Relaxed structures: Pm-3m ScPd3(111) on Fm-3m Pt(111)

1 cell of ScPd3(111) on 4 of Pt(111), with [1-10] along [10-1]; the film is strained by −0.8% and −0.8% in the plane and +0.8% along its normal. The learned potential PET-MAD placed the film on the substrate, for up to three pairs of terminations. DFT then relaxed up to 6 Å on each side of the interface, with the rest of the substrate held and the rest of the film rigid, and the same atoms of each slab alone.

The interface (18 Pd, 24 Pt and 6 Sc atoms), relaxed in r2SCAN+rVV10:
48
Lattice="5.5655 0 0 -2.7828 4.8199 0 0 0 38.4" pbc="T T F"
Pt 1.393 0.808 6.66
Pt 4.176 0.808 6.66
Pt 0.002 3.218 6.66
Pt 2.785 3.218 6.66
Pt 0.001 1.607 8.952
Pt 2.784 1.607 8.952
Pt -1.39 4.017 8.952
Pt 1.392 4.017 8.952
Pt 0 0 11.203
Pt 2.783 0 11.203
Pt -1.391 2.41 11.203
Pt 1.391 2.41 11.203
Pt 1.385 0.812 13.443
Pt -0.005 3.216 13.448
Pt 2.772 3.215 13.443
Pt 4.167 0.808 13.466
Pt -0.013 1.616 15.726
Pt 2.772 1.614 15.725
Pt -1.409 4.028 15.69
Pt 1.378 4.025 15.727
Pt 2.773 0.007 18.027
Pt 5.552 0.008 18.026
Pt 1.383 2.415 18.005
Pt 4.164 2.416 18.027
Pd 1.383 0.809 20.296
Sc 4.166 0.808 20.315
Pd -0.005 3.216 20.292
Pd 2.774 3.218 20.296
Pd 0.003 1.607 22.579
Pd 2.78 1.607 22.581
Sc -1.39 4.014 22.589
Pd 1.391 4.012 22.579
Pd -1.388 2.407 24.872
Sc 1.395 2.407 24.872
Pd -2.78 4.817 24.872
Pd 0.003 4.817 24.872
Pd 1.395 0.8 27.18
Sc 4.177 0.8 27.18
Pd 0.003 3.21 27.18
Pd 2.786 3.21 27.18
Pd 0 1.607 29.47
Pd 2.785 1.604 29.469
Sc -1.393 4.014 29.494
Pd 1.392 4.018 29.469
Pd -1.393 2.427 31.742
Sc 1.392 2.41 31.681
Pd -2.767 4.811 31.743
Pd -0.016 4.807 31.741

The strained slab of Pm-3m ScPd3(111) alone (18 Pd and 6 Sc atoms), relaxed in r2SCAN+rVV10:
24
Lattice="5.5655 0 0 -2.7828 4.8199 0 0 0 25.6" pbc="T T F"
Pd 1.393 0.787 7.076
Pd 0.005 3.207 7.073
Pd 2.794 3.212 7.075
Sc 4.173 0.801 7.161
Sc -1.383 4.007 9.334
Pd 0.006 1.597 9.351
Pd 2.789 1.598 9.352
Pd 1.4 4.01 9.351
Pd -1.381 2.399 11.647
Sc 1.401 2.399 11.647
Pd -2.773 4.809 11.647
Pd 0.01 4.809 11.647
Pd 1.401 0.792 13.954
Sc 4.184 0.792 13.954
Pd 0.01 3.202 13.954
Pd 2.793 3.202 13.954
Pd 0.006 1.599 16.244
Pd 2.792 1.596 16.244
Pd 1.399 4.01 16.243
Sc -1.386 4.006 16.269
Pd -1.387 2.419 18.517
Sc 1.399 2.402 18.455
Pd -2.76 4.803 18.517
Pd -0.009 4.799 18.516
